Relaxed structures from a DFT study of BN adsorbed on Rh(111)

They can include metastable forms and reference structures, such as a clean host or a free molecule. Learned potentials proposed many of the starting structures, and made any amorphous part.

A slab (BNRh64), relaxed in rev-vdW-DF2 with the first 32 atoms held:
66
Lattice="10.7803 0 0 -5.3901 9.336 0 0 0 20" pbc="T T F"
Rh 0 1.556 6
Rh 2.695 1.556 6
Rh 5.39 1.556 6
Rh 8.085 1.556 6
Rh -1.347 3.89 6
Rh 1.347 3.89 6
Rh 4.043 3.89 6
Rh 6.738 3.89 6
Rh -2.695 6.224 6
Rh 0 6.224 6
Rh 2.695 6.224 6
Rh 5.39 6.224 6
Rh -4.043 8.558 6
Rh -1.348 8.558 6
Rh 1.348 8.558 6
Rh 4.043 8.558 6
Rh 1.347 0.778 8.2
Rh 4.043 0.778 8.2
Rh 6.738 0.778 8.2
Rh 9.433 0.778 8.2
Rh 0 3.112 8.2
Rh 2.695 3.112 8.2
Rh 5.39 3.112 8.2
Rh 8.085 3.112 8.2
Rh -1.347 5.446 8.2
Rh 1.347 5.446 8.2
Rh 4.043 5.446 8.2
Rh 6.738 5.446 8.2
Rh -2.695 7.78 8.2
Rh 0 7.78 8.2
Rh 2.695 7.78 8.2
Rh 5.39 7.78 8.2
Rh 2.691 0.032 10.409
Rh 10.771 0 10.369
Rh 1.347 2.337 10.361
Rh 4.035 2.335 10.356
Rh 6.733 2.334 10.362
Rh 9.429 2.332 10.361
Rh -2.698 4.678 10.36
Rh -0.001 4.671 10.363
Rh 2.69 4.673 10.353
Rh 5.385 4.672 10.366
Rh -1.347 7.01 10.366
Rh 1.352 6.993 10.378
Rh 4.029 6.991 10.383
Rh 6.727 7.011 10.364
Rh -0.002 9.334 10.371
Rh 2.69 9.329 10.366
Rh -0.055 1.527 12.535
Rh 5.436 1.519 12.534
Rh 8.081 1.55 12.526
Rh -1.373 3.892 12.527
Rh 4.155 3.853 12.549
Rh 6.754 3.894 12.528
Rh -2.704 6.237 12.528
Rh -0.041 6.239 12.529
Rh 5.412 6.233 12.531
Rh 1.346 8.541 12.543
Rh 4.033 8.542 12.539
Rh -4.047 8.573 12.532
Rh -1.357 8.575 12.539
Rh 1.228 3.872 12.553
Rh 2.693 1.566 12.664
Rh 2.685 6.241 12.672
N 2.681 3.204 13.934
B 2.698 4.615 13.882

A slab (BNRh64), relaxed in rev-vdW-DF2 with the first 32 atoms held:
66
Lattice="10.7803 0 0 -5.3901 9.336 0 0 0 20" pbc="T T F"
Rh 0 1.556 6
Rh 2.695 1.556 6
Rh 5.39 1.556 6
Rh 8.085 1.556 6
Rh -1.347 3.89 6
Rh 1.347 3.89 6
Rh 4.043 3.89 6
Rh 6.738 3.89 6
Rh -2.695 6.224 6
Rh 0 6.224 6
Rh 2.695 6.224 6
Rh 5.39 6.224 6
Rh -4.043 8.558 6
Rh -1.348 8.558 6
Rh 1.348 8.558 6
Rh 4.043 8.558 6
Rh 1.347 0.778 8.2
Rh 4.043 0.778 8.2
Rh 6.738 0.778 8.2
Rh 9.433 0.778 8.2
Rh 0 3.112 8.2
Rh 2.695 3.112 8.2
Rh 5.39 3.112 8.2
Rh 8.085 3.112 8.2
Rh -1.347 5.446 8.2
Rh 1.347 5.446 8.2
Rh 4.043 5.446 8.2
Rh 6.738 5.446 8.2
Rh -2.695 7.78 8.2
Rh 0 7.78 8.2
Rh 2.695 7.78 8.2
Rh 5.39 7.78 8.2
Rh 2.693 4.672 10.334
Rh 2.68 0 10.359
Rh 5.379 -0.001 10.362
Rh 8.083 -0.001 10.363
Rh 10.77 0.004 10.37
Rh -1.349 2.339 10.364
Rh 4.037 2.331 10.355
Rh 6.731 2.338 10.363
Rh 1.346 2.355 10.394
Rh 0.013 4.663 10.388
Rh 5.384 4.677 10.374
Rh 8.08 4.67 10.372
Rh -1.356 6.997 10.359
Rh 1.339 7.006 10.354
Rh 4.042 6.996 10.381
Rh 6.724 6.999 10.371
Rh 2.689 1.515 12.524
Rh 5.386 1.546 12.527
Rh -0.003 1.573 12.533
Rh 8.083 1.561 12.528
Rh -1.336 3.891 12.535
Rh 6.768 3.871 12.542
Rh -2.719 6.222 12.536
Rh -0.054 6.251 12.524
Rh -4.064 8.55 12.528
Rh -1.367 8.557 12.523
Rh 1.331 8.574 12.524
Rh 4.031 8.598 12.543
Rh 4.077 3.8 12.559
Rh 2.609 6.302 12.562
Rh 1.365 3.908 12.674
Rh 5.409 6.233 12.679
N 2.819 4.741 13.939
B 4.031 5.458 13.931
